Relaxed surfaces of CrTiSn4 (P6222)

Miller indices refer to the conventional cell with roughly a = 5.7 Å, c = 14.1 Å. A slab's termination, or an adsorbate's site, needn't be the most stable one. Unless it was free, the lattice is the bulk crystal's, which may come from another functional.

A (0001) slab (6 Cr, 24 Sn and 6 Ti atoms), relaxed in r2SCAN with the first 12 atoms held:
36
Lattice="5.6774 0 0 0 9.7508 0 0 0 27.253" pbc="T T F"
Sn 1.449 0.842 12.073
Sn 1.389 4.033 12.073
Sn 4.288 5.718 12.073
Sn 4.228 8.908 12.073
Sn 4.258 2.438 13.681
Sn 1.419 7.313 13.681
Cr 0 0 14.422
Cr 2.839 4.875 14.422
Ti 1.419 2.438 14.456
Ti 4.258 7.313 14.456
Sn 2.839 0 15.129
Sn 0 4.875 15.129
Sn 4.32 0.845 7.279
Sn 4.196 4.03 7.279
Sn 1.481 5.721 7.279
Sn 1.357 8.905 7.279
Sn 1.419 2.438 8.941
Sn 4.258 7.313 8.941
Ti 2.839 0 9.689
Ti 0 4.875 9.689
Cr 0 0 9.775
Cr 2.839 4.875 9.775
Sn 4.258 2.438 10.299
Sn 1.419 7.313 10.299
Sn 5.676 1.732 16.779
Sn 2.84 3.143 16.779
Sn 2.837 6.608 16.779
Sn 0.002 8.019 16.779
Sn 2.839 0 18.885
Sn 0 4.875 18.885
Cr 0 0 19.09
Ti 4.258 2.438 19.077
Cr 2.839 4.875 19.09
Ti 1.419 7.313 19.077
Sn 1.419 2.438 19.863
Sn 4.258 7.313 19.863

A (0001) slab (6 Cr, 24 Sn and 6 Ti atoms, net moment 2.2 μB), relaxed in r2SCAN with the first 16 atoms held:
36
Lattice="5.6774 0 0 0 9.7508 0 0 0 28.8616" pbc="T T F"
Sn 1.449 0.842 12.073
Sn 1.389 4.033 12.073
Sn 4.288 5.718 12.073
Sn 4.228 8.908 12.073
Sn 4.258 2.438 13.681
Sn 1.419 7.313 13.681
Cr 0 0 14.422
Cr 2.839 4.875 14.422
Ti 1.419 2.438 14.456
Ti 4.258 7.313 14.456
Sn 2.839 0 15.129
Sn 0 4.875 15.129
Sn 0 1.678 16.792
Sn 2.839 3.198 16.792
Sn 2.839 6.553 16.792
Sn 0 8.073 16.792
Sn 4.218 4.219 7.265
Sn 1.459 5.532 7.265
Sn 1.448 2.432 8.88
Sn 4.229 7.319 8.88
Ti 2.839 0 9.725
Ti 0 4.875 9.737
Cr 0 0 9.766
Cr 2.839 4.875 9.779
Sn 4.27 2.431 10.066
Sn 1.408 7.319 10.066
Sn 2.839 0 18.448
Cr 0 0 19.068
Ti 4.302 2.405 19.143
Cr 2.839 4.875 19.123
Ti 1.375 7.345 19.143
Sn 0 4.875 19.159
Sn 1.494 2.322 19.929
Sn 4.183 7.429 19.929
Sn 4.262 0.714 21.485
Sn 1.415 9.036 21.485

A (10-10) slab (12 Cr, 48 Sn and 12 Ti atoms, net moment 3.8 μB), relaxed in r2SCAN with the first 36 atoms held:
72
Lattice="5.6774 0 0 0 14.1616 0 0 0 33.3665" pbc="T T F"
Sn 1.389 4.719 12.225
Sn 4.288 9.442 12.225
Sn 0 1.663 13.068
Cr 2.839 2.37 13.068
Ti 0 7.081 13.068
Cr 2.839 7.081 13.068
Cr 2.839 11.792 13.068
Sn 0 12.498 13.068
Sn 4.288 4.719 13.91
Sn 1.389 9.442 13.91
Sn 2.839 0 14.745
Ti 4.258 2.337 15.506
Sn 1.419 3.111 15.506
Sn 1.419 6.295 15.506
Sn 4.258 7.866 15.506
Sn 4.258 11.051 15.506
Ti 1.419 11.825 15.506
Sn 0 0 16.266
Sn 4.228 4.719 17.101
Sn 1.449 9.442 17.101
Sn 2.839 1.663 17.943
Cr 0 2.37 17.943
Cr 0 7.081 17.943
Ti 2.839 7.081 17.943
Cr 0 11.792 17.943
Sn 2.839 12.498 17.943
Sn 1.449 4.719 18.786
Sn 4.228 9.442 18.786
Sn 0 0 19.621
Ti 1.419 2.337 20.381
Sn 4.258 3.111 20.381
Sn 4.258 6.295 20.381
Sn 1.419 7.866 20.381
Sn 1.419 11.051 20.381
Ti 4.258 11.825 20.381
Sn 2.839 0 21.141
Sn 4.288 4.775 7.449
Sn 1.389 9.387 7.449
Sn 2.851 1.703 8.198
Cr 5.584 2.423 8.224
Cr 0.094 11.738 8.224
Sn 2.826 12.458 8.198
Ti 2.839 7.081 8.266
Cr 0 7.081 8.414
Sn 1.485 4.686 8.924
Sn 4.193 9.476 8.924
Sn 0 0 9.788
Ti 1.347 2.339 10.609
Sn 4.174 3.108 10.623
Sn 1.503 11.054 10.623
Ti 4.331 11.822 10.609
Sn 4.215 6.264 10.679
Sn 1.463 7.898 10.679
Sn 2.839 0 11.283
Sn 1.429 4.716 22.062
Sn 4.248 9.445 22.062
Cr 2.839 7.081 22.713
Cr 2.922 2.385 22.826
Ti 0 7.081 22.773
Cr 2.755 11.776 22.826
Sn 0.082 1.766 22.864
Sn 5.596 12.396 22.864
Sn 4.247 4.825 23.822
Sn 1.43 9.336 23.822
Sn 2.839 0 24.423
Ti 4.201 2.351 25.162
Sn 1.519 6.286 25.221
Sn 4.158 7.876 25.221
Ti 1.476 11.811 25.162
Sn 1.399 2.992 25.361
Sn 4.279 11.17 25.361
Sn 0 0 25.783

A (10-12) slab (12 Cr, 48 Sn and 12 Ti atoms, net moment 3.7 μB), relaxed in r2SCAN with the first 32 atoms held:
72
Lattice="5.6774 0 0 0 17.1938 0 0 0 30.5187" pbc="T T F"
Ti 1.419 8.837 12.048
Sn 1.389 11.704 12.011
Sn 2.839 4.16 12.309
Cr 0 3.578 12.709
Sn 0 6.481 12.747
Sn 4.258 16.156 12.928
Sn 1.449 1.165 13.348
Sn 4.288 12.66 13.399
Sn 1.419 14.862 13.819
Sn 2.839 7.343 13.999
Cr 2.839 10.246 14.037
Sn 0 9.665 14.438
Sn 4.228 2.12 14.736
Ti 4.258 4.988 14.698
Sn 1.419 4.35 15.138
Cr 0 16.892 15.381
Ti 2.839 16.892 15.381
Sn 1.419 12.239 15.625
Sn 4.228 14.469 16.026
Ti 4.258 11.602 16.064
Sn 0 6.925 16.324
Cr 2.839 6.343 16.725
Sn 2.839 9.246 16.763
Sn 1.419 1.727 16.944
Sn 4.288 3.93 17.364
Sn 1.449 15.424 17.414
Sn 4.258 0.433 17.834
Sn 0 10.108 18.015
Cr 0 13.011 18.053
Sn 2.839 12.43 18.453
Ti 1.419 7.753 18.714
Sn 1.389 4.885 18.751
Ti 2.871 11.282 7.541
Cr 5.661 11.286 7.638
Sn 1.444 6.321 7.706
Sn 4.307 8.824 7.765
Ti 4.303 6.063 8.094
Sn 5.631 1.284 8.412
Cr 2.885 0.795 8.729
Sn 2.935 3.653 8.745
Sn 1.433 13.301 8.956
Sn 1.508 9.672 9.331
Sn 4.224 15.618 9.392
Sn 4.216 12.213 9.828
Sn 0.056 4.512 9.962
Cr 5.59 7.424 10.018
Sn 2.796 6.895 10.412
Ti 1.473 2.19 10.691
Sn 1.367 16.528 10.707
Sn 4.303 1.568 11.158
Cr 2.805 14.129 11.388
Ti 5.672 14.132 11.363
Sn 4.266 9.484 11.596
Sn 4.291 7.078 19.208
Cr 2.821 2.454 19.337
Ti 5.67 2.448 19.398
Sn 4.323 15.019 19.605
Sn 1.391 0.065 20.093
Ti 1.489 14.363 20.079
Sn 2.824 9.563 20.4
Cr 5.641 9.15 20.714
Sn 0.074 12.041 20.785
Sn 4.226 4.525 20.906
Sn 4.231 0.92 21.323
Sn 1.352 6.725 21.499
Sn 1.469 3.61 21.74
Sn 2.946 12.851 21.996
Cr 2.914 15.737 22.032
Sn 5.66 15.295 22.343
Ti 4.371 10.427 22.642
Sn 4.149 7.524 22.652
Sn 1.511 10.18 23.044

A (11-22) slab (12 Cr, 48 Sn and 12 Ti atoms), relaxed in r2SCAN:
72
Lattice="9.7508 0 0 0 15.2572 0 0 0 24.6548" pbc="T T F"
Sn 7.253 6.762 7.607
Cr 9.56 10.924 7.655
Sn 0.73 8.189 7.856
Sn 4.723 11.786 7.933
Ti 2.55 0.534 8.03
Sn 1.668 13.089 8.022
Sn 3.8 8.076 8.232
Sn 7.571 1.383 8.327
Ti 9.722 5.53 8.399
Sn 0.768 2.791 8.515
Sn 7.151 9.757 8.487
Sn 8.202 13.18 8.485
Cr 4.883 5.569 8.602
Sn 4.027 2.837 8.763
Ti 2.318 10.413 8.803
Sn 5.098 14.765 8.859
Cr 0.186 0.11 9.281
Sn 7.301 4.265 9.385
Sn 2.404 5.405 9.801
Cr 4.887 9.952 10.118
Sn 8.897 7.266 10.449
Sn 9.677 10.47 10.422
Sn 5.78 7.246 10.632
Ti 7.403 14.813 10.622
Sn 2.532 0.252 10.827
Sn 3.139 12.176 10.808
Sn 6.54 12.101 10.903
Cr 9.734 4.483 10.993
Ti 4.887 4.488 11.062
Sn 2.456 8.851 11.208
Sn 5.718 1.77 11.322
Sn 8.953 1.763 11.377
Ti 7.316 9.426 11.55
Sn 0.073 13.622 11.588
Cr 4.895 14.298 11.782
Sn 2.464 3.182 12.027
Sn 7.34 4.681 12.626
Cr 0.02 8.822 12.871
Sn 4.948 9.498 13.064
Ti 2.441 13.695 13.102
Sn 0.843 6.093 13.33
Sn 4.077 6.1 13.275
Sn 7.332 14.269 13.445
Ti 0.011 3.375 13.591
Cr 4.859 3.38 13.659
Sn 1.664 11.019 13.749
Sn 7.407 7.611 13.826
Sn 8.014 10.944 13.845
Sn 0.904 0.617 14.021
Ti 2.527 8.307 14.03
Sn 4.022 0.597 14.204
Sn 4.801 12.65 14.23
Cr 0.012 13.168 14.534
Sn 7.28 2.458 14.852
Sn 2.426 3.598 15.268
Cr 5.061 7.753 15.372
Sn 0.223 8.356 15.793
Ti 7.193 12.707 15.849
Sn 8.902 5.025 15.889
Cr 0.007 2.294 16.051
Sn 5.643 5.072 16.138
Sn 3.327 9.94 16.167
Sn 2.276 13.363 16.165
Ti 4.846 2.334 16.254
Sn 2.695 6.48 16.326
Sn 8.676 15.044 16.421
Ti 7.426 7.329 16.623
Sn 6.544 10.032 16.631
Sn 9.599 11.334 16.72
Sn 5.605 14.932 16.797
Sn 2.378 1.101 17.045
Cr 4.685 12.197 16.998

A (0001) slab (12 Cr, 48 Sn and 12 Ti atoms, net moment 0.1 μB), relaxed in r2SCAN:
72
Lattice="5.6774 0 0 0 19.5016 0 0 0 28.8616" pbc="T T F"
Sn 2.874 3.394 7.348
Sn 2.803 6.357 7.348
Sn 0.207 1.933 7.469
Sn 5.471 7.817 7.469
Sn 2.723 0.072 8.989
Sn 0 4.875 9.048
Sn 2.954 9.679 8.989
Sn 0 14.626 8.963
Cr 5.637 0.051 9.729
Ti 4.195 2.457 9.713
Ti 1.483 7.293 9.713
Cr 0.041 9.7 9.729
Ti 4.303 12.178 9.744
Ti 1.374 17.075 9.744
Cr 2.839 14.626 9.771
Cr 2.839 4.875 9.882
Sn 1.463 12.141 9.885
Sn 4.214 17.112 9.885
Sn 1.385 2.478 10.491
Sn 4.292 7.272 10.491
Sn 4.191 10.601 12.05
Sn 4.345 13.756 12.044
Sn 1.333 15.496 12.044
Sn 1.486 18.652 12.05
Sn 4.211 0.835 12.076
Sn 4.293 4.017 12.132
Sn 1.385 5.734 12.132
Sn 1.466 8.916 12.076
Sn 1.418 2.44 13.655
Sn 4.26 7.311 13.655
Sn 1.42 12.181 13.693
Sn 4.257 17.072 13.693
Cr 0.013 0 14.431
Ti 2.828 0 14.431
Ti 2.849 9.751 14.431
Cr 5.665 9.751 14.431
Ti 0 14.626 14.393
Cr 2.839 14.626 14.357
Ti 0 4.875 14.468
Cr 2.839 4.875 14.505
Sn 4.257 2.43 15.169
Sn 1.42 7.321 15.169
Sn 4.26 12.191 15.207
Sn 1.418 17.062 15.207
Sn 1.385 13.767 16.73
Sn 4.293 15.485 16.73
Sn 1.486 0.85 16.812
Sn 1.333 4.006 16.818
Sn 4.345 5.745 16.818
Sn 4.191 8.901 16.812
Sn 1.466 10.586 16.785
Sn 4.211 18.666 16.785
Sn 4.292 12.229 18.371
Sn 1.385 17.023 18.371
Sn 4.214 2.39 18.977
Sn 1.463 7.361 18.977
Cr 2.839 14.626 18.98
Ti 1.374 2.427 19.117
Cr 2.839 4.875 19.09
Ti 4.303 7.324 19.117
Cr 0.041 9.802 19.133
Ti 1.483 12.208 19.149
Ti 4.195 17.044 19.149
Cr 5.637 19.451 19.133
Sn 0 14.626 19.813
Sn 0 4.875 19.899
Sn 2.954 9.823 19.873
Sn 2.723 19.43 19.873
Sn 5.471 11.684 21.393
Sn 0.207 17.568 21.393
Sn 2.803 13.145 21.514
Sn 2.874 16.108 21.514
